Relaxed structures: Pm-3m ScAl3(110) on R-3m BaSiF6(11-20)

5 cells of ScAl3(110) on 4 of BaSiF6(11-20), with [1-11] along [0001]; the film is strained by −1.1% and −1.8% in the plane and +1.0% along its normal. The learned potential PET-MAD placed the film on the substrate, for up to three pairs of terminations. DFT then relaxed up to 6 Å on each side of the interface, with the rest of the substrate held and the rest of the film rigid, and the same atoms of each slab alone.

The strained slab of Pm-3m ScAl3(110) alone (60 Al and 20 Sc atoms), relaxed in r2SCAN+rVV10:
80
Lattice="3.3983 6.0493 0 -15.4909 6.0493 0 0 0 24" pbc="T T F"
Sc -2.268 2.559 6.928
Sc -9.144 3.769 6.928
Sc -4.007 6.189 6.928
Sc -10.883 7.398 6.928
Sc -12.621 11.028 6.928
Al 0.301 3.769 6.958
Al -6.575 4.979 6.958
Al -13.451 6.188 6.958
Al -1.438 7.398 6.958
Al -8.314 8.608 6.958
Al -0.107 1.345 8.351
Al -4.428 3.773 8.351
Al -11.305 4.983 8.351
Al -1.846 4.974 8.351
Al -8.722 6.184 8.351
Al 0.709 6.193 8.351
Al -6.167 7.403 8.351
Al -13.043 8.613 8.351
Al -3.585 8.604 8.351
Al -10.461 9.813 8.351
Al -2.268 2.559 9.834
Al -9.144 3.769 9.834
Al -4.007 6.189 9.834
Al -10.883 7.399 9.834
Al -12.621 11.028 9.834
Sc 0.301 3.769 9.893
Sc -6.575 4.979 9.893
Sc -13.451 6.188 9.893
Sc -1.438 7.398 9.893
Sc -8.314 8.608 9.893
Al -0.133 1.341 11.278
Al -4.402 3.776 11.278
Al -11.278 4.986 11.278
Al -1.872 4.97 11.278
Al -8.748 6.18 11.278
Al 0.735 6.196 11.278
Al -6.141 7.406 11.278
Al -13.017 8.616 11.278
Al -3.61 8.6 11.278
Al -10.486 9.81 11.278
Sc -2.267 2.558 12.769
Sc -9.143 3.768 12.769
Al 0.303 3.769 12.761
Al -6.573 4.979 12.761
Al -13.449 6.189 12.761
Sc -4.006 6.188 12.769
Sc -10.882 7.397 12.769
Al -1.436 7.398 12.761
Al -8.312 8.608 12.761
Sc -12.621 11.027 12.769
Al -0.128 1.338 14.239
Al -4.407 3.776 14.239
Al -11.283 4.986 14.239
Al -1.867 4.968 14.239
Al -8.743 6.178 14.239
Al 0.73 6.196 14.239
Al -6.146 7.406 14.239
Al -13.022 8.615 14.239
Al -3.606 8.598 14.239
Al -10.482 9.807 14.239
Sc 0.297 3.768 15.625
Sc -6.579 4.978 15.625
Sc -13.455 6.188 15.625
Sc -1.442 7.398 15.625
Sc -8.318 8.608 15.625
Al -2.269 2.557 15.85
Al -9.145 3.766 15.85
Al -4.008 6.186 15.85
Al -10.884 7.396 15.85
Al -12.623 11.026 15.85
Al -0.171 1.326 17.085
Al -4.375 3.793 17.09
Al -11.251 5.003 17.09
Al -1.91 4.955 17.085
Al -8.786 6.165 17.085
Al 0.762 6.212 17.09
Al -6.114 7.422 17.09
Al -12.99 8.632 17.09
Al -3.649 8.585 17.085
Al -10.525 9.795 17.085

The interface (60 Al, 24 Ba, 144 F, 20 Sc and 24 Si atoms), relaxed in r2SCAN+rVV10:
272
Lattice="3.3983 6.0493 0 -15.4909 6.0493 0 0 0 46.08" pbc="T T F"
F -1.314 0.625 6.676
F -9.46 5.421 6.68
F -4.737 5.421 6.68
F -0.015 5.421 6.68
F -12.082 6.674 6.676
F -7.36 6.674 6.676
F -2.638 6.674 6.676
F -10.784 11.47 6.68
F -3.148 1.524 7.836
F -7.617 4.521 7.833
F -2.895 4.521 7.833
F 1.827 4.521 7.833
Si -13.128 6.047 7.808
Si -8.406 6.047 7.808
Si -3.684 6.047 7.808
Si 1.039 6.047 7.808
F -13.917 7.573 7.836
F -9.195 7.573 7.836
F -4.472 7.573 7.836
F -8.941 10.57 7.833
Ba -5.382 3.023 7.957
Ba -0.66 3.023 7.957
Ba -11.428 9.073 7.957
Ba -6.706 9.073 7.957
F -1.307 0.566 9.042
F -9.451 5.48 9.048
F -4.729 5.48 9.048
F -0.006 5.48 9.048
F -12.075 6.616 9.042
F -7.353 6.616 9.042
F -2.631 6.616 9.042
F -10.775 11.53 9.048
F -4.106 2.49 10.303
F 0.616 2.49 10.303
F -6.663 3.558 10.303
F -1.941 3.558 10.303
F -10.152 8.54 10.303
F -5.43 8.54 10.303
F -12.709 9.608 10.303
F -7.987 9.608 10.303
Ba 0.001 -0.001 11.443
Ba -10.768 6.048 11.443
Ba -6.045 6.049 11.443
Ba -1.323 6.048 11.443
F -2.32 1.486 11.489
Si -7.745 3.024 11.499
Si -3.023 3.024 11.499
Si 1.7 3.024 11.499
F -8.447 4.563 11.488
F -3.724 4.563 11.488
F 0.998 4.563 11.488
F -13.088 7.535 11.489
F -8.366 7.535 11.489
F -3.644 7.535 11.489
Si -9.069 9.074 11.499
F -9.771 10.612 11.488
F -4.11 2.489 12.678
F 0.612 2.489 12.678
F -6.658 3.56 12.678
F -1.936 3.56 12.678
F -10.157 8.538 12.678
F -5.434 8.538 12.678
F -12.704 9.61 12.678
F -7.982 9.61 12.678
F -1.274 0.536 13.868
F -9.495 5.514 13.868
F -4.772 5.514 13.868
F -0.05 5.514 13.868
F -12.043 6.585 13.868
F -7.32 6.585 13.868
F -2.598 6.585 13.868
F -10.819 11.563 13.868
F -3.067 1.543 15.056
Ba -5.384 3.025 15.056
Ba -0.662 3.025 15.056
F -7.702 4.506 15.056
F -2.979 4.506 15.056
F 1.743 4.506 15.056
Si -13.13 6.049 15.056
Si -8.407 6.049 15.056
Si -3.685 6.049 15.056
Si 1.037 6.049 15.056
F -13.836 7.592 15.056
F -9.113 7.592 15.056
F -4.391 7.592 15.056
Ba -11.431 9.074 15.056
Ba -6.708 9.074 15.056
F -9.026 10.556 15.056
F -1.274 0.536 16.243
F -9.495 5.514 16.243
F -4.772 5.514 16.243
F -0.05 5.514 16.243
F -12.043 6.585 16.243
F -7.32 6.585 16.243
F -2.598 6.585 16.243
F -10.819 11.563 16.243
F -4.11 2.489 17.434
F 0.612 2.489 17.434
F -6.658 3.56 17.434
F -1.936 3.56 17.434
F -10.157 8.538 17.434
F -5.434 8.538 17.434
F -12.704 9.61 17.434
F -7.982 9.61 17.434
Ba 0 0 18.621
F -2.317 1.482 18.621
Si -7.745 3.025 18.621
Si -3.023 3.025 18.621
Si 1.699 3.025 18.621
F -8.451 4.568 18.621
F -3.729 4.568 18.621
F 0.993 4.568 18.621
Ba -10.769 6.049 18.621
Ba -6.046 6.049 18.621
Ba -1.324 6.049 18.621
F -13.086 7.531 18.621
F -8.364 7.531 18.621
F -3.641 7.531 18.621
Si -9.069 9.074 18.621
F -9.775 10.617 18.621
F -4.11 2.489 19.809
F 0.612 2.489 19.809
F -6.658 3.56 19.809
F -1.936 3.56 19.809
F -10.157 8.538 19.809
F -5.434 8.538 19.809
F -12.704 9.61 19.809
F -7.982 9.61 19.809
F -1.274 0.536 20.999
F -9.495 5.514 20.999
F -4.772 5.514 20.999
F -0.05 5.514 20.999
F -12.043 6.585 20.999
F -7.32 6.585 20.999
F -2.598 6.585 20.999
F -10.819 11.563 20.999
F -3.072 1.547 22.185
Ba -5.389 3.025 22.191
Ba -0.657 3.024 22.191
F -7.708 4.52 22.176
F -2.974 4.502 22.185
F 1.732 4.518 22.181
Si -13.124 6.043 22.184
Si -3.679 6.046 22.185
Si -8.414 6.055 22.185
Si 1.031 6.052 22.185
F -13.828 7.58 22.181
F -9.113 7.6 22.186
F -4.379 7.58 22.186
Ba -11.432 9.068 22.19
Ba -6.706 9.08 22.19
F -9.026 10.549 22.181
F -1.299 0.543 23.386
F -9.504 5.531 23.371
F -4.747 5.505 23.386
F -0.066 5.526 23.368
F -12.034 6.566 23.369
F -7.331 6.591 23.375
F -2.582 6.572 23.366
F -10.805 11.555 23.376
F 0.619 2.466 24.475
F -6.674 3.587 24.468
F -5.395 8.547 24.476
F -12.749 9.6 24.475
F -10.157 8.537 24.65
F -7.988 9.613 24.639
F -1.938 3.566 24.746
F -4.108 2.485 24.75
Si -7.731 3.046 25.695
Si 1.682 3.004 25.695
F -8.476 4.591 25.685
F 0.934 4.552 25.684
Ba -6.04 6.077 25.739
F -13.059 7.512 25.683
F -3.582 7.549 25.682
Ba -12.098 12.069 25.739
Ba -10.769 6.049 25.804
Ba -1.323 6.05 25.805
F -8.353 7.536 25.849
Si -9.066 9.073 25.821
F -9.788 10.605 25.846
F -2.306 1.496 25.941
Si -3.021 3.026 25.914
F -3.737 4.553 25.943
F 0.594 2.434 26.812
F -6.643 3.614 26.814
F -5.414 8.525 26.816
F -12.723 9.618 26.814
F -10.153 8.519 27.02
F -7.975 9.629 27.013
F -4.102 2.472 27.138
F -1.936 3.58 27.134
Al -10.384 8.467 29.248
Al -4.323 2.427 29.266
Al -1.709 3.624 29.267
Al -8.642 4.825 29.311
Al 0.889 4.868 29.299
Al -3.523 7.233 29.3
Al -12.881 7.276 29.311
Al -7.739 9.684 29.254
Al 3.365 6.02 29.353
Al -5.999 6.081 29.354
Al -2.164 1.255 30.5
Al -3.868 4.796 30.5
Al -10.761 6.051 30.499
Al -5.63 8.487 30.556
Al -12.494 9.662 30.554
Sc -1.317 6.05 30.735
Sc 0.422 2.428 30.792
Sc -6.454 3.623 30.792
Sc -8.207 7.282 30.754
Sc -9.917 10.868 30.753
Al -8.636 4.836 32.146
Al 0.856 4.86 32.141
Al -6.027 6.068 32.149
Al -3.49 7.24 32.142
Al -12.886 7.264 32.146
Al -12.098 12.082 32.149
Al -4.293 2.42 32.169
Al -1.739 3.631 32.168
Al -10.367 8.458 32.161
Al -7.758 9.692 32.162
Sc -2.146 1.216 33.608
Al 0.424 2.423 33.62
Al -6.456 3.628 33.62
Sc -3.886 4.835 33.609
Sc -10.761 6.05 33.631
Al -1.317 6.05 33.609
Al -8.192 7.26 33.611
Sc -5.622 8.471 33.622
Sc -12.503 9.679 33.621
Al -9.932 10.89 33.611
Al -4.294 2.425 35.101
Al -1.737 3.626 35.099
Al -8.613 4.836 35.099
Al 0.843 4.845 35.101
Al -6.033 6.055 35.101
Al -12.909 7.265 35.101
Al -3.476 7.256 35.099
Al -10.352 8.466 35.099
Al -7.772 9.684 35.101
Al -12.091 12.095 35.099
Sc 0.421 2.421 36.49
Sc -6.455 3.631 36.49
Sc -1.318 6.05 36.49
Sc -8.194 7.26 36.49
Sc -9.933 10.89 36.49
Al -2.147 1.214 36.566
Al -3.885 4.843 36.566
Al -10.761 6.053 36.566
Al -5.624 8.473 36.566
Al -12.5 9.683 36.566
Al -4.307 2.418 38.044
Al -1.726 3.636 38.043
Al -8.602 4.846 38.043
Al 0.831 4.838 38.044
Al -6.045 6.048 38.044
Al -15.478 6.056 38.043
Al -12.921 7.258 38.044
Al -3.465 7.266 38.043
Al -10.341 8.476 38.043
Al -7.784 9.678 38.044
Al 0.425 2.423 39.441
Al -6.451 3.632 39.441
Al -1.314 6.052 39.441
Al -8.19 7.262 39.441
Al -9.929 10.892 39.441
Sc -2.149 1.213 39.489
Sc -3.888 4.843 39.489
Sc -10.764 6.053 39.489
Sc -5.626 8.473 39.489
Sc -12.502 9.682 39.489

The strained slab of Pm-3m ScAl3(110) alone (60 Al and 20 Sc atoms), relaxed in r2SCAN+rVV10:
80
Lattice="3.3983 6.0493 0 -15.4909 6.0493 0 0 0 24" pbc="T T F"
Al -4.257 2.445 6.892
Al -1.774 3.604 6.893
Al -8.65 4.814 6.893
Al 0.88 4.865 6.892
Al 3.363 6.024 6.893
Al -5.996 6.075 6.892
Al -3.513 7.234 6.893
Al -12.872 7.285 6.892
Al -10.389 8.444 6.893
Al -7.735 9.705 6.892
Al -2.146 1.21 8.149
Al -3.885 4.84 8.149
Al -10.761 6.05 8.149
Al -5.624 8.469 8.149
Al -12.5 9.679 8.149
Sc 0.423 2.42 8.364
Sc -6.453 3.63 8.364
Sc -1.316 6.049 8.364
Sc -8.192 7.259 8.364
Sc -9.931 10.889 8.364
Al -4.275 2.433 9.747
Al -1.755 3.616 9.747
Al -8.631 4.826 9.747
Al 0.862 4.853 9.747
Al 3.382 6.036 9.747
Al -6.014 6.063 9.747
Al -3.494 7.246 9.747
Al -12.89 7.273 9.747
Al -10.37 8.456 9.747
Al -7.753 9.693 9.747
Sc -2.145 1.21 11.23
Al 0.424 2.419 11.213
Al -6.452 3.629 11.213
Sc -3.884 4.84 11.23
Sc -10.76 6.05 11.23
Al -1.315 6.049 11.213
Al -8.191 7.259 11.213
Sc -5.622 8.469 11.23
Sc -12.498 9.679 11.23
Al -9.93 10.889 11.213
Al -4.291 2.424 12.703
Al -1.735 3.625 12.702
Al -8.611 4.835 12.702
Al 0.846 4.844 12.703
Al -6.03 6.054 12.703
Al -12.906 7.264 12.703
Al -3.474 7.255 12.702
Al -10.35 8.465 12.702
Al -7.769 9.683 12.703
Al -12.088 12.094 12.702
Sc 0.424 2.42 14.092
Sc -6.452 3.63 14.092
Sc -1.315 6.05 14.092
Sc -8.191 7.26 14.092
Sc -9.93 10.889 14.092
Al -2.144 1.213 14.169
Al -3.883 4.842 14.169
Al -10.759 6.052 14.169
Al -5.622 8.472 14.169
Al -12.498 9.682 14.169
Al -4.304 2.417 15.647
Al -1.723 3.635 15.646
Al -8.599 4.845 15.646
Al 0.833 4.837 15.647
Al -6.043 6.047 15.647
Al -15.475 6.055 15.646
Al -12.919 7.257 15.647
Al -3.462 7.265 15.646
Al -10.338 8.475 15.646
Al -7.782 9.677 15.647
Al 0.427 2.422 17.043
Al -6.449 3.632 17.043
Al -1.312 6.051 17.043
Al -8.188 7.261 17.043
Al -9.927 10.891 17.043
Sc -2.146 1.212 17.091
Sc -3.885 4.842 17.091
Sc -10.761 6.052 17.091
Sc -5.624 8.472 17.091
Sc -12.5 9.681 17.091
